Relaxed crystal structures

LiInSe2 (R-3m), relaxed in HSE06:
{"group": "R-3m", "cell": {"a": 3.916, "c": 19.441}, "sites": [["Li", "3a", 0, 0, 0], ["In", "3b", 0, 0, 0.5], ["Se", "6c", 0, 0, 0.2476]]}

LiLuSe2 (R-3m), relaxed in HSE06:
{"group": "R-3m", "cell": {"a": 3.987, "c": 19.362}, "sites": [["Li", "3a", 0, 0, 0], ["Lu", "3b", 0, 0, 0.5], ["Se", "6c", 0, 0, 0.2498]]}

LiLuSe2 (I41/amd), relaxed in HSE06:
{"group": "I4_1/amd", "origin": 1, "cell": {"a": 5.579, "c": 11.458}, "sites": [["Lu", "4a", 0, 0, 0], ["Li", "4b", 0, 0, 0.5], ["Se", "8e", 0, 0, 0.2441]]}

LiLuSe2 (P4/mmm), relaxed in HSE06:
{"group": "P4/mmm", "cell": {"a": 4.012, "c": 5.453}, "sites": [["Lu", "1a", 0, 0, 0], ["Li", "1d", 0.5, 0.5, 0.5], ["Se", "1c", 0.5, 0.5, 0], ["Se", "1b", 0, 0, 0.5]]}

LiLuSe2 (P2/m), relaxed in HSE06:
{"group": "P2/m", "cell": {"a": 6.851, "b": 3.996, "c": 9.732, "beta": 89.73}, "sites": [["Lu", "1a", 0, 0, 0], ["Lu", "2n", 0.1784, 0.5, 0.6679], ["Li", "2m", 0.3439, 0, 0.3452], ["Li", "1e", 0.5, 0.5, 0], ["Se", "1c", 0, 0, 0.5], ["Se", "2n", 0.1605, 0.5, 0.1673], ["Se", "2m", 0.3357, 0, 0.8323], ["Se", "1h", 0.5, 0.5, 0.5]]}

TlYSe2 (R-3m), relaxed in HSE06:
{"group": "R-3m", "cell": {"a": 4.17, "c": 23.255}, "sites": [["Tl", "3a", 0, 0, 0], ["Y", "3b", 0, 0, 0.5], ["Se", "6c", 0, 0, 0.2346]]}

KZrSe2 (R-3m), relaxed in HSE06:
{"group": "R-3m", "cell": {"a": 3.871, "c": 23.347}, "sites": [["K", "3a", 0, 0, 0], ["Zr", "3b", 0, 0, 0.5], ["Se", "6c", 0, 0, 0.2346]]}

YInSe2 (R-3m), relaxed in HSE06:
{"group": "R-3m", "cell": {"a": 4.136, "c": 23.209}, "sites": [["In", "3a", 0, 0, 0], ["Y", "3b", 0, 0, 0.5], ["Se", "6c", 0, 0, 0.2357]]}

TlYSe2 (P-3m1), relaxed in HSE06:
{"group": "P-3m1", "cell": {"a": 4.155, "c": 7.931}, "sites": [["Y", "1a", 0, 0, 0], ["Tl", "1b", 0, 0, 0.5], ["Se", "2d", "1/3", "2/3", 0.2008]]}

TlLaSe2 (P-3m1), relaxed in HSE06:
{"group": "P-3m1", "cell": {"a": 4.395, "c": 7.872}, "sites": [["La", "1a", 0, 0, 0], ["Tl", "1b", 0, 0, 0.5], ["Se", "2d", "1/3", "2/3", 0.2095]]}

TlLaSe2 (R-3m), relaxed in HSE06:
{"group": "R-3m", "cell": {"a": 4.4, "c": 70.375}, "sites": [["La", "3a", 0, 0, 0], ["La", "6c", 0, 0, 0.1119], ["Tl", "6c", 0, 0, 0.0559], ["Tl", "3b", 0, 0, 0.5], ["Se", "6c", 0, 0, 0.3099], ["Se", "6c", 0, 0, 0.1983], ["Se", "6c", 0, 0, 0.4218]]}

TlYSe2 (R-3m), relaxed in r2SCAN:
{"group": "R-3m", "cell": {"a": 4.163, "c": 70.22}, "sites": [["Tl", "3a", 0, 0, 0], ["Tl", "6c", 0, 0, 0.2219], ["Y", "6c", 0, 0, 0.0564], ["Y", "3b", 0, 0, 0.5], ["Se", "6c", 0, 0, 0.4122], ["Se", "6c", 0, 0, 0.2997], ["Se", "6c", 0, 0, 0.1441]]}

TlYSe2 (R-3m), relaxed in HSE06:
{"group": "R-3m", "cell": {"a": 4.168, "c": 70.252}, "sites": [["Tl", "3a", 0, 0, 0], ["Tl", "6c", 0, 0, 0.2219], ["Y", "6c", 0, 0, 0.0564], ["Y", "3b", 0, 0, 0.5], ["Se", "6c", 0, 0, 0.4121], ["Se", "6c", 0, 0, 0.2996], ["Se", "6c", 0, 0, 0.1442]]}
